Relaxed structures: In0.3125Al0.125Ga0.5625Sb/In0.3125Al0.25Ga0.4375Sb on In0.3125Ga0.6875Sb(001)

Each layer is strained to the substrate's lattice, and an alloy is one quasirandom cell.

Bulk In0.3125Al0.125Ga0.5625Sb, strained in its (001) plane (2 Al, 9 Ga, 5 In and 16 Sb atoms), relaxed in r2SCAN+rVV10:
32
Lattice="8.8247 0 0 0 8.8247 0 0 0 12.5045" pbc="T T T"
Ga 4.434 4.43 0.705
Ga 8.802 4.435 0.701
Ga 4.441 8.805 0.714
In 8.805 8.814 0.72
Sb 2.193 4.416 2.149
Sb 6.631 4.494 2.239
Sb 2.303 0.003 2.263
Sb 6.532 8.73 2.354
In 2.198 2.249 3.904
In 6.624 2.238 3.904
In 2.198 6.58 3.904
Ga 6.618 6.572 3.901
Sb 4.499 6.514 5.485
Sb 8.731 6.608 5.539
Sb 8.823 2.212 5.634
Sb 4.411 2.311 5.578
Ga 4.431 4.438 7.105
Ga 8.805 4.434 7.104
In 4.426 8.801 7.102
Al 8.804 8.801 7.108
Sb 2.221 4.436 8.592
Sb 6.604 4.415 8.625
Sb 6.694 0 8.73
Sb 2.125 8.803 8.701
Al 2.214 2.238 10.162
Ga 6.615 2.24 10.169
Ga 2.213 6.585 10.159
Ga 6.613 6.587 10.164
Sb 8.807 2.308 11.65
Sb 0 6.527 11.621
Sb 4.439 2.207 11.709
Sb 4.415 6.615 11.677

Bulk In0.3125Al0.25Ga0.4375Sb, strained in its (001) plane (4 Al, 7 Ga, 5 In and 16 Sb atoms), relaxed in r2SCAN+rVV10:
32
Lattice="8.8247 0 0 0 8.8247 0 0 0 12.5349" pbc="T T T"
In 4.438 4.423 0.719
Al 8.801 4.425 0.718
Ga 4.437 8.801 0.701
Ga 8.806 8.804 0.709
Sb 2.211 8.821 2.173
Sb 2.111 4.409 2.253
Sb 6.715 4.505 2.347
Sb 6.62 8.739 2.264
In 2.169 2.186 3.915
In 6.652 2.193 3.915
In 2.177 6.633 3.916
Ga 6.656 6.636 3.913
Sb 4.507 6.54 5.469
Sb 4.41 2.295 5.563
Sb 8.737 6.642 5.578
Sb 8.822 2.184 5.672
Al 4.431 4.441 7.121
Al 8.808 4.434 7.127
In 4.423 8.803 7.11
Ga 8.802 8.801 7.128
Sb 2.207 4.44 8.65
Sb 6.707 -0.001 8.715
Sb 6.62 4.415 8.68
Sb 2.107 8.808 8.686
Al 2.176 2.206 10.187
Ga 6.648 2.201 10.192
Ga 2.175 6.628 10.186
Ga 6.648 6.624 10.188
Sb 4.414 6.699 11.629
Sb 4.433 2.115 11.657
Sb 8.823 6.613 11.723
Sb 8.802 2.207 11.752

A superlattice of the two layers (7 Al, 23 Ga, 18 In and 48 Sb atoms), relaxed in r2SCAN:
96
Lattice="8.8247 0 0 0 8.8247 0 0 0 37.5591" pbc="T T T"
Ga 8.78 4.467 0.706
Ga 4.456 4.453 0.756
Ga 4.469 8.779 0.791
In 8.789 8.785 0.826
Sb 2.182 4.455 2.15
Sb 6.642 4.503 2.292
Sb 2.316 8.801 2.311
Sb 6.528 8.725 2.45
In 2.197 2.267 3.891
In 6.627 2.25 3.954
In 2.196 6.571 3.958
Ga 6.62 6.563 3.964
Sb 4.498 6.509 5.526
Sb 0.016 2.215 5.65
Sb 4.395 2.319 5.59
Sb 8.734 6.608 5.582
Ga 4.428 4.433 7.125
Ga 8.812 4.43 7.12
In 4.422 8.809 7.115
Al 8.811 8.809 7.126
Sb 2.221 4.433 8.596
Sb 6.608 4.412 8.621
Sb 6.697 0.004 8.735
Sb 2.124 8.806 8.715
Al 2.212 2.246 10.157
Ga 6.617 2.248 10.16
Ga 2.212 6.577 10.153
Ga 6.617 6.58 10.155
Sb 8.808 2.334 11.633
Sb 0.004 6.507 11.61
Sb 4.437 2.218 11.683
Sb 4.413 6.608 11.657
Ga 4.428 4.428 13.194
Ga 8.806 4.434 13.229
Ga 4.436 8.811 13.162
In 8.814 8.822 13.151
Sb 2.297 0.019 14.692
Sb 2.213 4.402 14.674
Sb 6.607 4.5 14.74
Sb 6.541 8.739 14.755
In 6.607 2.201 16.345
Ga 6.604 6.627 16.335
In 2.213 2.206 16.409
In 2.21 6.626 16.351
Sb 8.723 6.638 17.935
Sb 4.506 6.676 17.931
Sb 4.441 2.132 18.073
Sb 8.79 2.185 18.076
Al 8.776 4.453 19.482
Ga 4.458 8.772 19.539
Ga 8.784 8.78 19.53
In 4.457 4.451 19.605
Sb 2.077 4.438 21.037
Sb 2.206 8.784 20.966
Sb 6.624 8.73 21.105
Sb 6.749 4.509 21.181
In 2.155 2.184 22.665
In 6.659 2.191 22.728
In 2.167 6.629 22.732
Ga 6.666 6.634 22.736
Sb 4.391 2.297 24.328
Sb 4.505 6.533 24.263
Sb 8.739 6.639 24.387
Sb 0.013 2.181 24.455
Al 4.425 4.432 25.895
Al 8.813 4.425 25.905
In 4.417 8.808 25.88
Ga 8.806 8.804 25.906
Sb 2.205 4.435 27.415
Sb 6.62 4.409 27.437
Sb 6.709 0.001 27.474
Sb 2.103 8.809 27.454
Al 2.167 2.206 28.939
Ga 6.655 2.201 28.939
Ga 2.168 6.625 28.935
Ga 6.655 6.621 28.937
Sb 4.43 2.106 30.372
Sb 4.41 6.703 30.351
Sb 8.802 2.214 30.506
Sb 0.001 6.602 30.482
In 4.429 4.415 31.936
Ga 4.431 8.804 31.947
Al 8.805 4.42 32.026
Ga 8.81 8.806 31.98
Sb 2.22 0.01 33.43
Sb 2.152 4.39 33.522
Sb 6.609 8.738 33.497
Sb 6.666 4.501 33.588
In 6.605 2.185 35.139
In 2.225 6.636 35.143
Ga 6.603 6.639 35.13
In 2.226 2.177 35.204
Sb 8.729 6.58 36.686
Sb 8.797 2.264 36.831
Sb 4.509 6.63 36.766
Sb 4.449 2.189 36.905
